Relaxed point defects in Co25Al4 (I-43m)

Each is one defect in a periodic cell, named by the atoms that it adds and removes. Nearby atoms may have rearranged, and its site needn't be the most stable one. Unless it was free, the lattice is the bulk crystal's, which may come from another functional.

One interstitial H atom (Al8Co50H, net moment 84.8 μB), relaxed in r2SCAN with the lattice free:
59
Lattice="-8.6587 0 0.0028 0 -8.6569 0 -8.6616 -8.6569 8.6616" pbc="T T T"
Co -5.543 -5.575 0.306
Co -3.093 -3.115 0.31
Co -6.193 -7.874 0.785
Co -7.844 -6.229 0.792
Co -0.79 -2.461 0.784
Co -2.447 -0.817 0.785
Co -3.994 -7.45 1.215
Co -7.397 -4.017 1.238
Co -4.646 -1.243 1.215
Co -1.265 -4.657 1.259
Al -1.535 -7.129 1.529
Al -7.102 -1.563 1.533
Co -3.537 -5.156 1.867
Co -5.116 -3.536 1.861
Co -9.45 -9.474 2.444
Co -7.85 -7.874 2.442
Al -5.872 -5.89 2.764
Al -2.773 -2.808 2.767
Co -3.091 -9.006 3.085
Co -5.549 -8.347 3.086
Co -8.33 -5.575 3.092
Co -8.975 -3.115 3.09
Co -5.12 -10.546 3.515
Co -3.521 -6.807 3.515
Co -10.531 -5.156 3.534
Co -6.775 -3.536 3.52
Co -7.421 -9.9 3.989
Co -9.879 -7.45 3.991
Co -4.321 -4.343 4.315
Co -9.879 -9.9 4.643
Co -7.421 -7.45 4.642
Co -10.526 -12.193 5.113
Co -12.18 -10.546 5.117
Co -5.121 -6.807 5.115
Co -6.769 -5.156 5.098
Co -8.325 -11.772 5.543
Co -5.551 -9.006 5.545
Co -11.751 -8.347 5.546
Co -8.97 -5.575 5.54
Al -5.868 -11.465 5.862
Al -11.429 -5.89 5.868
Co -7.85 -9.474 6.188
Co -9.45 -7.874 6.19
Co -13.763 -13.813 6.766
Co -12.184 -12.193 6.771
Al -10.198 -10.22 7.099
Al -7.107 -7.129 7.101
Co -7.377 -13.314 7.371
Co -9.903 -12.674 7.394
Co -12.654 -9.9 7.418
Co -13.306 -7.45 7.418
Co -9.456 -14.886 7.841
Co -7.852 -11.117 7.846
Co -14.853 -9.474 7.847
Co -11.107 -7.874 7.847
Co -11.757 -14.232 8.327
Co -14.207 -11.772 8.322
H -8.651 -13.439 8.646
Co -8.651 -8.679 8.646
